Relaxed surfaces of LuNi2Si2 (I4/mmm)

Miller indices refer to the conventional cell with roughly a = 3.9 Å, c = 9.5 Å. A slab's termination, or an adsorbate's site, needn't be the most stable one. Unless it was free, the lattice is the bulk crystal's, which may come from another functional.

A (103) slab (3 Lu, 6 Ni and 6 Si atoms), relaxed in RPBE:
15
Lattice="3.9495 0 0 -1.9747 7.6176 0 0 0 21.4469" pbc="T T F"
Ni 1.975 1.42 7.931
Si 0 6.739 7.876
Lu 1.975 4.602 8.402
Si 0 2.338 8.464
Ni 1.975 7.573 8.756
Ni 0 6.078 10.098
Si 0 3.759 10.455
Lu 1.975 1.475 10.723
Si 1.975 6.808 10.992
Ni 1.975 4.489 11.349
Ni 0 2.994 12.691
Si 0 0.611 12.983
Lu 0 5.964 13.045
Ni 1.974 1.53 13.516
Si 1.974 3.828 13.571

A (103) slab with H added as an adsorbate (1 H, 6 Lu, 12 Ni and 12 Si atoms), relaxed in RPBE with the first 16 atoms held:
31
Lattice="1.9747 7.6176 0 -7.8989 0 0 0 0 21.4469" pbc="T T F"
Si -3.949 6.739 6.626
Si 0 6.739 6.626
Ni -5.924 1.42 6.681
Ni -1.974 1.42 6.681
Si -3.949 2.338 7.214
Si 0 2.338 7.214
Lu -5.924 4.602 7.152
Lu -1.975 4.602 7.152
Ni -5.924 7.573 7.506
Ni -1.975 7.573 7.506
Ni -3.949 6.078 8.848
Ni 0 6.078 8.848
Si -3.949 3.759 9.205
Si 0 3.759 9.205
Lu -5.924 1.475 9.473
Lu -1.975 1.475 9.473
Si -1.975 6.805 9.746
Si -5.923 6.798 9.752
Ni -5.923 4.48 10.098
Ni -1.975 4.493 10.11
Ni -3.952 3.015 11.454
Ni 0.001 3.024 11.453
Si -3.951 0.628 11.722
Si 0.001 0.647 11.71
Lu -3.963 5.998 11.813
Lu 0.014 5.993 11.812
Ni -5.923 1.538 12.309
Ni -1.977 1.546 12.256
Si -5.923 3.824 12.291
Si -1.977 3.847 12.333
H -5.922 5.19 13.183

A (103) slab with H added as an adsorbate (1 H, 6 Lu, 12 Ni and 12 Si atoms), relaxed in RPBE with the first 16 atoms held:
31
Lattice="1.9747 7.6176 0 -7.8989 0 0 0 0 21.4469" pbc="T T F"
Si -3.949 6.739 6.626
Si 0 6.739 6.626
Ni -5.924 1.42 6.681
Ni -1.974 1.42 6.681
Si -3.949 2.338 7.214
Si 0 2.338 7.214
Lu -5.924 4.602 7.152
Lu -1.975 4.602 7.152
Ni -5.924 7.573 7.506
Ni -1.975 7.573 7.506
Ni -3.949 6.078 8.848
Ni 0 6.078 8.848
Si -3.949 3.759 9.205
Si 0 3.759 9.205
Lu -5.924 1.475 9.473
Lu -1.975 1.475 9.473
Si -5.924 6.808 9.726
Si -1.974 6.801 9.751
Ni -5.922 4.498 10.11
Ni -1.976 4.481 10.106
Ni -3.947 3.032 11.448
Ni -0.002 3.043 11.459
Si -3.947 0.629 11.727
Si -0.002 0.648 11.761
Lu -3.984 6.004 11.819
Lu 0.034 6.006 11.821
Ni -5.918 1.557 12.23
Ni -1.979 1.573 12.226
Si -5.921 3.838 12.324
Si -1.977 3.874 12.334
H -5.925 6.758 12.657

A (103) slab with N added as an adsorbate (6 Lu, 1 N, 12 Ni and 12 Si atoms), relaxed in RPBE with the first 16 atoms held:
31
Lattice="1.9747 7.6176 0 -7.8989 0 0 0 0 21.4469" pbc="T T F"
Si -3.949 6.739 6.626
Si 0 6.739 6.626
Ni -5.924 1.42 6.681
Ni -1.974 1.42 6.681
Si -3.949 2.338 7.214
Si 0 2.338 7.214
Lu -5.924 4.602 7.152
Lu -1.975 4.602 7.152
Ni -5.924 7.573 7.506
Ni -1.975 7.573 7.506
Ni -3.949 6.078 8.848
Ni 0 6.078 8.848
Si -3.949 3.759 9.205
Si 0 3.759 9.205
Lu -5.924 1.475 9.473
Lu -1.975 1.475 9.473
Si -5.926 6.823 9.727
Si -1.971 6.805 9.771
Ni -5.921 4.468 10.063
Ni -1.979 4.505 10.118
Ni -3.944 2.994 11.418
Ni -0.012 3.044 11.415
Si -0.007 0.732 11.625
Si -3.938 0.621 11.737
Lu -4.098 6.03 11.986
Lu 0.154 6.017 11.99
Ni -5.921 1.521 12.279
Ni -1.976 1.545 12.288
Si -5.921 3.772 12.336
Si -1.985 3.829 12.31
N -5.913 5.334 13.029
